Relaxed structures from a DFT study of a stack of SiO2 on Si0.75Ge0.25(110) strained to Si

They can include metastable forms and reference structures, such as a clean host or a free molecule. Learned potentials proposed many of the starting structures, and made any amorphous part.

A periodic cell (Ge24H6O73Si128), relaxed in r2SCAN:
231
Lattice="10.8886 0 0 0 11.5491 0 -0.1192 0.8476 31.2664" pbc="T T T"
Si 1.51 4.102 0.543
Si 1.494 0.328 0.615
Si 7.935 2.164 0.629
Si 7.969 6.082 0.629
Si 2.864 6.043 0.676
Si 1.464 7.905 0.65
Si 2.727 9.887 0.7
Si 6.634 0.219 0.848
Si 2.901 2.208 0.769
Si 6.685 4.138 0.832
Si 6.714 8.04 0.839
Si 8.077 9.939 0.802
Si 0.006 0.307 2.502
Si 9.497 2.206 2.452
Si 0.021 4.124 2.452
Si 9.497 6.028 2.462
Ge 0.017 7.955 2.569
Si 9.542 9.928 2.617
Si 4.03 6.052 2.709
Si 3.99 9.909 2.69
Si 5.349 0.252 2.778
Si 4.046 2.185 2.784
Ge 5.404 4.126 2.806
Ge 5.397 7.999 2.79
Si 1.239 0.274 4.539
Si 8.162 2.197 4.461
Si 1.286 4.162 4.487
Si 8.201 6.046 4.491
Si 6.785 0.293 4.613
Ge 2.614 2.202 4.643
Si 2.669 6.049 4.6
Si 1.3 7.947 4.608
Ge 2.645 9.905 4.632
Ge 8.185 9.907 4.598
Si 6.857 4.132 4.655
Si 6.825 7.949 4.667
Si 10.851 0.248 6.506
Ge 9.466 2.172 6.476
Ge -0.02 4.153 6.491
Si 4.081 6.045 6.502
Si 9.496 6.09 6.463
Si 10.863 7.982 6.548
Si 5.457 0.26 6.557
Ge 4.076 2.21 6.589
Si 5.47 4.146 6.552
Si 5.434 7.974 6.567
Si 4.081 9.901 6.559
Si 9.512 9.892 6.577
Ge 8.123 6.064 8.421
Ge 1.344 0.269 8.469
Si 6.79 0.267 8.487
Si 2.701 2.222 8.53
Si 8.125 2.192 8.465
Si 1.334 4.109 8.478
Si 6.774 4.104 8.491
Ge 2.717 6.052 8.471
Si 1.337 7.997 8.476
Si 6.748 8.007 8.522
Si 2.737 9.876 8.498
Si 8.145 9.9 8.495
Si 9.488 2.189 10.392
Si -0.013 4.088 10.408
Si 4.075 6.086 10.429
Ge 9.542 6.063 10.398
Si 0.017 8.02 10.431
Si 9.512 9.901 10.413
Si -0.035 11.821 10.436
Ge 5.405 11.817 10.444
Si 4.011 2.203 10.465
Ge 5.417 4.126 10.458
Si 5.429 7.988 10.477
Si 4.035 9.864 10.468
Si 8.133 2.193 12.322
Si 2.679 2.189 12.396
Si 1.318 4.103 12.351
Si 6.782 4.095 12.413
Ge 2.677 6.065 12.353
Ge 8.135 6.054 12.386
Si 1.308 8.021 12.408
Si 6.744 7.993 12.434
Si 2.707 9.901 12.418
Ge 8.162 9.9 12.387
Si 1.343 11.807 12.359
Si 6.775 11.835 12.401
Si 4.056 2.173 14.306
Ge 9.52 2.218 14.255
Si 5.426 4.074 14.334
Si 0.008 4.153 14.299
Ge 4.099 6.067 14.334
Si 9.529 6.064 14.311
Si 5.419 11.827 14.324
Si -0.028 7.982 14.357
Si 5.426 8.034 14.395
Si 4.031 9.921 14.39
Si 9.485 9.867 14.376
Ge 0.016 11.782 14.35
Si 1.455 4.1 16.159
Ge 8.079 6.055 16.204
Si 2.777 2.168 16.265
Ge 8.201 2.195 16.275
Si 6.739 4.092 16.272
Si 2.728 6.036 16.268
Si 8.08 9.91 16.265
Si 1.352 11.849 16.34
Si 6.756 11.828 16.257
Ge 1.306 7.974 16.367
Si 6.693 8.02 16.391
Si 2.711 9.924 16.38
Si 0.189 4.196 18.078
Si 9.518 5.942 18.063
Si 4.111 2.181 18.219
Si 9.665 2.327 18.187
Si 5.44 4.11 18.243
Si 4.033 5.992 18.209
Si 9.411 9.97 18.176
Si 5.453 11.799 18.216
Si 10.666 7.976 18.258
Si -0.034 11.813 18.269
Si 5.291 7.946 18.369
Si 4.004 9.975 18.384
H 3.187 2.167 19.393
O 8.625 2.754 19.397
O 8.599 5.507 19.369
O 1.046 4.339 19.497
O 6.439 11.741 19.537
O 6.383 4.11 19.606
O 3.098 5.998 19.565
O 8.525 10.104 19.567
O 0.856 11.585 19.637
O 6.104 7.677 19.8
O 3.129 10.273 19.764
Si 7.962 4.131 19.947
Si 1.912 5.343 20.437
Si 0.28 7.928 20.54
Si 7.426 10.867 20.469
Si 1.778 10.651 20.591
O 1.008 6.55 21.021
O 1.082 9.257 21.016
H 9.844 7.966 21.189
Si 6.111 8.197 21.328
O 6.644 9.725 21.31
O 8.269 4.132 21.508
O 8.091 11.899 21.518
O 2.515 4.518 21.676
O 4.629 8.222 21.999
O 1.981 11.47 21.959
O 6.991 7.221 22.298
O 3.121 2.11 22.597
O 4.97 3.998 22.585
Si 3.374 3.7 22.744
Si 7.713 0.844 23.011
O 6.622 2.026 23.013
Si 8.739 4.609 22.957
O 9.195 6.171 23.02
Si 2.105 0.988 23.164
O 9.987 3.73 23.455
Si 8.107 7.285 23.489
O 0.729 1.7 23.638
Si 6.099 3.427 23.613
Si 4.449 8.344 23.606
O 8.423 8.879 23.662
O 9.051 1.285 23.775
O 7.387 4.383 23.845
O 7.028 11.177 23.793
O 3.205 9.284 23.98
Si 10.23 2.3 24.179
O 4.129 6.869 24.217
O 5.823 8.936 24.244
O 2.946 4.069 24.273
Si 7.232 9.722 24.415
O 2.699 11.783 24.474
H 0.365 9.226 24.835
O 0.788 10.087 24.828
Si 2.388 10.271 24.973
O 5.351 3.28 25.053
O 7.83 6.861 25.051
Si 3.904 3.809 25.565
O 10.141 2.543 25.787
Si 3.62 6.706 25.751
O 2.016 6.97 25.849
O 7.592 9.928 25.978
O 10.299 7.171 26.116
O 9.087 4.894 26.333
O 4.011 5.243 26.32
Si 8.82 6.488 26.282
H 6.682 0.719 26.49
O 3.264 2.693 26.523
O 2.861 10.021 26.508
O 4.383 7.854 26.583
Si 0.813 7.043 26.925
Si 9.472 3.448 26.952
Si 6.77 10.901 27
O 5.304 10.29 27.193
Si 4.073 9.28 27.285
O 8.133 2.809 27.614
O 8.15 7.05 27.636
O 1.376 1.317 27.79
Si 2.652 2.288 27.949
O 0.881 5.762 27.881
O 1.016 8.311 27.893
O 10.479 3.591 28.216
O 7.478 10.888 28.454
O 9.867 12.04 28.547
O 2.179 3.636 28.721
O 9.686 9.438 28.708
O 3.742 1.491 28.846
Si 0.796 4.47 28.824
O 3.853 8.89 28.845
O 7.384 4.961 28.919
Si 7.457 3.362 28.982
Si 7.432 6.56 28.991
Si 0.541 12.134 28.96
O 5.934 2.847 29.068
O 5.926 7.157 29.078
Si 0.36 9.192 29.059
O 1.115 10.626 29.129
Si 8.937 10.823 29.094
Si 4.768 7.997 29.847
Si 4.807 2.071 29.914
O 8.31 2.917 30.301
O 8.323 6.989 30.29
O 0.662 1.343 30.389
O 0.552 4.879 30.37
O 0.479 8.522 30.524
O 3.788 6.985 30.652
O 8.872 10.914 30.702
O 5.524 0.911 30.781
H 3.556 10.751 30.83
O 4.006 3.059 30.915
O 5.514 9.011 30.86
H 5.591 5.034 30.982

A periodic cell (Ge24H6O73Si128), relaxed in HSE06:
231
Lattice="10.8886 0 0 0 11.5491 0 -0.1192 0.8476 31.2664" pbc="T T T"
Si 1.499 0.325 0.642
Si 1.511 4.098 0.554
Si 7.965 6.084 0.64
Si 7.935 2.17 0.653
Si 2.863 6.043 0.684
Si 1.466 7.905 0.666
Si 2.729 9.885 0.727
Si 2.902 2.207 0.789
Si 8.065 9.943 0.811
Si 6.63 0.227 0.867
Si 6.685 4.141 0.852
Si 6.709 8.039 0.851
Si 0.002 0.308 2.517
Si 9.497 2.208 2.469
Si 0.018 4.126 2.46
Si 9.493 6.027 2.471
Ge 0.013 7.955 2.58
Si 9.539 9.931 2.621
Si 4.026 6.051 2.718
Si 3.99 9.91 2.71
Si 5.347 0.253 2.795
Si 4.05 2.186 2.799
Ge 5.404 4.129 2.825
Ge 5.393 7.998 2.804
Si 1.234 0.273 4.549
Si 8.16 2.197 4.471
Si 1.283 4.166 4.491
Si 8.203 6.047 4.498
Si 6.785 0.294 4.624
Si 2.666 6.051 4.607
Si 1.298 7.946 4.618
Ge 2.643 9.906 4.648
Ge 8.185 9.908 4.604
Ge 2.609 2.203 4.651
Si 6.861 4.134 4.67
Si 6.827 7.947 4.678
Si 10.849 0.246 6.513
Ge 9.466 2.172 6.483
Ge -0.021 4.154 6.496
Si 4.082 6.046 6.503
Si 9.497 6.093 6.466
Si 5.459 0.26 6.564
Ge 4.077 2.211 6.593
Si 5.471 4.149 6.559
Si 5.434 7.974 6.573
Si 10.862 7.983 6.554
Si 4.085 9.901 6.568
Si 9.512 9.892 6.582
Ge 8.122 6.066 8.421
Ge 1.346 0.269 8.471
Si 6.792 0.268 8.49
Si 2.701 2.224 8.533
Si 8.124 2.192 8.468
Si 1.335 4.109 8.48
Si 6.774 4.104 8.493
Ge 2.717 6.054 8.471
Si 1.338 8 8.476
Si 6.747 8.01 8.525
Si 2.74 9.875 8.502
Si 8.145 9.9 8.496
Si 9.488 2.189 10.389
Si -0.012 4.086 10.406
Si 4.077 6.09 10.427
Ge 9.546 6.065 10.395
Si 0.019 8.025 10.428
Si 9.513 9.902 10.409
Si -0.036 11.822 10.435
Ge 5.404 11.817 10.443
Si 4.01 2.204 10.464
Ge 5.415 4.127 10.457
Si 5.43 7.99 10.478
Si 4.035 9.863 10.469
Si 8.134 2.195 12.315
Si 1.319 4.103 12.346
Ge 2.675 6.069 12.348
Si 2.677 2.188 12.39
Si 6.783 4.095 12.408
Ge 8.136 6.056 12.381
Si 1.307 8.026 12.402
Si 6.744 7.995 12.433
Si 2.709 9.902 12.414
Ge 8.163 9.901 12.382
Si 1.345 11.806 12.351
Si 6.777 11.838 12.398
Ge 9.524 2.219 14.244
Si 4.057 2.172 14.294
Si 5.424 4.072 14.321
Si 0.012 4.156 14.291
Ge 4.102 6.07 14.326
Si 9.534 6.067 14.302
Si -0.026 7.983 14.348
Ge 0.019 11.781 14.34
Si 5.419 11.828 14.316
Si 5.428 8.039 14.391
Si 4.033 9.923 14.382
Si 9.486 9.865 14.371
Si 1.463 4.101 16.145
Si 2.782 2.169 16.25
Si 6.744 4.091 16.25
Ge 8.077 6.059 16.187
Si 6.757 11.828 16.245
Ge 8.204 2.195 16.262
Si 2.73 6.037 16.261
Si 8.079 9.911 16.255
Si 1.359 11.851 16.325
Ge 1.306 7.975 16.358
Si 6.69 8.024 16.386
Si 2.712 9.925 16.367
Si 9.519 5.94 18.043
Si 0.195 4.199 18.061
Si 4.121 2.181 18.196
Si 9.675 2.331 18.168
Si 5.451 4.106 18.216
Si 4.041 5.984 18.197
Si 10.657 7.978 18.242
Si 9.411 9.979 18.163
Si -0.028 11.817 18.248
Si 5.454 11.796 18.201
Si 5.284 7.947 18.364
Si 4 9.979 18.371
O 8.605 5.499 19.346
H 3.199 2.176 19.369
O 8.646 2.753 19.383
O 1.047 4.345 19.479
O 6.431 11.73 19.524
O 6.397 4.097 19.571
O 3.118 5.965 19.556
O 8.534 10.127 19.554
O 0.858 11.594 19.615
O 3.126 10.289 19.745
O 6.089 7.684 19.797
Si 7.971 4.125 19.924
Si 1.917 5.338 20.422
Si 0.286 7.93 20.519
Si 7.426 10.87 20.456
Si 1.773 10.66 20.57
O 1.029 6.559 20.989
O 1.083 9.262 20.98
H 9.86 7.958 21.184
Si 6.114 8.199 21.323
O 6.657 9.72 21.292
O 8.267 4.133 21.485
O 8.075 11.906 21.51
O 2.497 4.517 21.672
O 1.955 11.469 21.945
O 4.639 8.23 22.003
O 6.994 7.227 22.293
O 3.078 2.107 22.581
O 4.945 3.972 22.573
Si 3.35 3.69 22.736
Si 8.718 4.602 22.94
Si 7.697 0.834 23.007
O 6.607 2.014 23.018
O 9.181 6.159 23.011
Si 2.073 0.982 23.153
O 9.952 3.714 23.451
Si 8.105 7.277 23.489
O 0.697 1.688 23.635
Si 6.079 3.417 23.6
Si 4.457 8.347 23.608
O 8.427 8.868 23.663
O 9.029 1.27 23.78
O 7.358 4.385 23.812
O 7.017 11.159 23.776
O 3.228 9.303 23.979
Si 10.203 2.29 24.18
O 4.108 6.88 24.216
O 5.837 8.915 24.249
O 2.935 4.058 24.266
Si 7.238 9.713 24.41
O 2.678 11.787 24.461
H 0.399 9.197 24.829
O 0.805 10.063 24.835
O 5.339 3.279 25.043
Si 2.399 10.275 24.972
O 7.841 6.853 25.051
Si 3.894 3.808 25.555
Si 3.607 6.708 25.749
O 10.117 2.542 25.785
O 2.006 6.966 25.864
O 7.603 9.938 25.965
O 10.296 7.155 26.14
O 9.071 4.887 26.341
O 4.004 5.242 26.302
Si 8.815 6.481 26.292
H 6.67 0.718 26.479
O 3.259 2.698 26.523
O 2.887 10.032 26.502
O 4.373 7.848 26.584
Si 0.811 7.045 26.945
Si 9.469 3.448 26.959
Si 6.78 10.901 26.99
O 5.327 10.271 27.195
Si 4.086 9.277 27.284
O 8.143 2.812 27.646
O 8.138 7.041 27.643
O 1.393 1.316 27.818
O 0.891 5.78 27.915
O 1.009 8.322 27.899
Si 2.663 2.296 27.955
O 10.494 3.603 28.204
O 7.501 10.902 28.434
O 9.886 12.041 28.574
O 2.186 3.645 28.718
O 9.694 9.445 28.733
O 3.763 1.513 28.846
Si 0.805 4.473 28.831
O 3.868 8.889 28.844
O 7.39 4.963 28.942
Si 7.468 3.368 29.011
Si 7.43 6.559 29.005
Si 0.557 12.132 28.984
O 5.948 2.856 29.103
O 5.924 7.149 29.093
Si 0.367 9.197 29.075
O 1.126 10.624 29.147
Si 8.943 10.83 29.103
Si 4.81 2.084 29.932
Si 4.769 7.995 29.855
O 8.318 2.931 30.331
O 8.316 6.99 30.304
O 0.678 1.332 30.414
O 0.562 4.861 30.382
O 0.491 8.527 30.536
O 3.781 6.994 30.66
O 8.842 10.919 30.706
O 5.518 0.925 30.804
O 3.996 3.062 30.928
O 5.516 9.002 30.87
H 3.561 10.751 30.86
H 5.588 5.031 31.005
